Relaxed point defects in V4Mn3Fe (Im-3m)

Each is one defect in a periodic cell, named by the atoms that it adds and removes. Nearby atoms may have rearranged, and its site needn't be the most stable one. Unless it was free, the lattice is the bulk crystal's, which may come from another functional.

One V vacancy (Fe8Mn24V31, net moment 12.3 μB), relaxed in r2SCAN:
63
Lattice="5.9672 5.9672 -5.9672 5.9672 5.9672 5.9672 5.9672 -5.9672 5.9672" pbc="T T T"
Fe 2.985 2.985 -2.986
Mn 5.964 2.983 -2.98
Mn 6.002 6.002 -3.03
V 4.469 1.492 -1.485
V 7.456 1.495 -1.492
V 4.475 4.475 -1.492
V 7.459 4.482 -1.498
V 7.47 7.47 -1.486
Fe 0.04 0.04 0.04
Mn 2.937 0.035 0.035
Mn 2.948 2.948 0.047
Mn 5.968 2.986 -0.004
Mn 8.95 2.987 -0.003
Fe 5.965 5.965 0.002
Mn 8.954 5.963 0.001
Mn 8.955 8.955 0.002
V 4.469 -1.485 1.492
V 7.456 -1.492 1.495
V 4.481 1.502 1.502
V 7.459 1.492 1.492
V 10.437 1.481 1.481
V 4.48 4.48 1.491
V 7.462 4.475 1.489
V 10.449 4.469 1.492
V 7.459 7.459 1.492
V 10.443 7.456 1.495
V 10.438 10.438 1.493
Mn 2.948 0.047 2.948
Fe 2.944 2.944 2.944
Mn 11.981 2.948 2.948
Fe 2.985 -2.986 2.985
Mn 5.964 -2.98 2.983
Mn 5.968 -0.004 2.986
Mn 8.95 -0.003 2.987
Mn 5.969 2.988 2.988
Fe 8.949 2.985 2.985
Mn 5.963 5.963 2.982
Mn 8.955 5.964 2.983
Mn 11.931 5.968 2.986
V 4.475 -1.492 4.475
V 7.459 -1.498 4.482
V 4.48 1.491 4.48
V 7.462 1.489 4.475
V 10.449 1.492 4.469
V 4.475 4.475 4.475
V 7.46 4.471 4.471
V 10.443 4.475 4.475
V 13.425 4.48 4.48
V 7.448 7.448 4.47
Mn 6.002 -3.03 6.002
Fe 5.965 0.002 5.965
Mn 8.954 0.001 5.963
Mn 5.963 2.982 5.963
Mn 8.955 2.983 5.964
Mn 11.931 2.986 5.968
Fe 11.937 5.965 5.965
Mn 14.916 5.963 5.963
V 7.448 4.47 7.448
V 7.47 -1.486 7.47
V 7.459 1.492 7.459
V 10.443 1.495 7.456
Mn 8.955 0.002 8.955
V 10.438 1.493 10.438

One Mn vacancy (Fe8Mn23V32, net moment 7.5 μB), relaxed in r2SCAN:
63
Lattice="5.9672 5.9672 -5.9672 5.9672 5.9672 5.9672 5.9672 -5.9672 5.9672" pbc="T T T"
V 4.475 4.476 -4.476
Fe 2.984 2.984 -2.984
Mn 5.967 2.984 -2.984
Mn 5.967 5.939 -2.984
Mn 8.944 5.975 -2.984
V 1.492 1.491 -1.491
V 4.475 1.491 -1.491
V 7.459 1.491 -1.491
V 4.475 4.476 -1.491
V 7.459 4.476 -1.491
Mn 2.984 0 0
Mn 8.951 0 0
Fe 11.934 0.009 0.009
Mn 5.967 2.984 0
Mn 8.958 2.984 0.008
Mn 8.951 5.967 0
Fe 11.934 5.958 0.009
V 1.492 -1.491 1.491
V 4.475 -1.491 1.491
V 7.459 -1.491 1.491
V 4.477 1.49 1.49
V 7.457 1.49 1.49
V 10.458 1.511 1.511
V 13.411 1.511 1.511
V 4.477 4.477 1.49
V 7.457 4.477 1.49
V 10.458 4.457 1.511
V 13.411 4.457 1.511
V 7.459 7.458 1.491
V 10.442 7.459 1.491
Fe 2.984 -2.984 2.984
Mn 5.967 -2.984 2.984
Mn 5.967 0 2.984
Mn 8.958 0.008 2.984
Fe 3 2.984 2.984
Mn 5.967 2.984 2.984
Fe 8.934 2.984 2.984
Mn 5.967 5.968 2.984
Mn 8.958 5.959 2.984
Mn 11.934 5.996 2.984
Mn 14.911 5.959 2.984
V 4.475 -4.476 4.476
V 4.475 -1.491 4.476
V 7.459 -1.491 4.476
V 4.477 1.49 4.477
V 7.457 1.49 4.477
V 10.458 1.511 4.457
V 13.411 1.511 4.457
V 4.477 4.477 4.477
V 7.457 4.477 4.477
V 10.458 4.457 4.457
V 13.411 4.457 4.457
Mn 5.967 -2.984 5.939
Mn 8.944 -2.984 5.975
Mn 8.951 0 5.967
Fe 11.934 0.009 5.958
Mn 5.967 2.984 5.968
Mn 8.958 2.984 5.959
Mn 11.934 2.984 5.996
Mn 14.911 2.984 5.959
Fe 11.934 5.958 5.958
V 7.459 1.491 7.458
V 10.442 1.491 7.459

One Fe vacancy (Fe7Mn24V32, net moment 7.1 μB), relaxed in r2SCAN:
63
Lattice="5.9672 5.9672 -5.9672 5.9672 5.9672 5.9672 5.9672 -5.9672 5.9672" pbc="T T T"
V 4.486 4.486 -4.486
Fe 2.984 2.984 -2.984
Mn 5.967 2.989 -2.989
Mn 5.967 5.967 -2.967
V 1.481 1.481 -1.481
V 4.478 1.493 -1.493
V 7.456 1.493 -1.493
V 4.475 4.475 -1.489
V 7.46 4.475 -1.489
V 7.46 7.46 -1.489
Mn 3 0 0
Fe 5.967 0 0
Mn 8.935 0 0
Mn 2.978 2.978 0
Mn 5.967 2.984 0
Mn 8.956 2.978 0
Fe 5.967 5.967 0
Mn 8.951 5.967 0
Mn 8.956 8.956 0
V 1.481 -1.481 1.481
V 4.478 -1.493 1.493
V 7.456 -1.493 1.493
V 1.481 1.481 1.481
V 4.478 1.493 1.493
V 7.456 1.493 1.493
V 10.453 1.481 1.481
V 4.475 4.475 1.489
V 7.46 4.475 1.489
V 10.442 4.478 1.493
V 7.46 7.46 1.489
V 10.442 7.456 1.493
Fe 2.984 -2.984 2.984
Mn 5.967 -2.989 2.989
Mn 2.978 0 2.978
Mn 5.967 0 2.984
Mn 8.956 0 2.978
Fe 2.984 2.984 2.984
Mn 5.967 2.989 2.989
Fe 8.951 2.984 2.984
Mn 11.934 2.978 2.978
Mn 5.967 5.967 2.967
Mn 8.945 5.967 2.989
Mn 11.934 5.967 2.984
V 4.486 -4.486 4.486
V 4.475 -1.489 4.475
V 7.46 -1.489 4.475
V 4.475 1.489 4.475
V 7.46 1.489 4.475
V 10.442 1.493 4.478
V 4.486 4.486 4.486
V 7.449 4.486 4.486
V 10.446 4.475 4.475
V 13.423 4.475 4.475
Mn 5.967 -2.967 5.967
Fe 5.967 0 5.967
Mn 8.951 0 5.967
Mn 5.967 2.967 5.967
Mn 8.945 2.989 5.967
Mn 11.934 2.984 5.967
V 7.46 -1.489 7.46
V 7.46 1.489 7.46
V 10.442 1.493 7.456
Mn 8.956 0 8.956
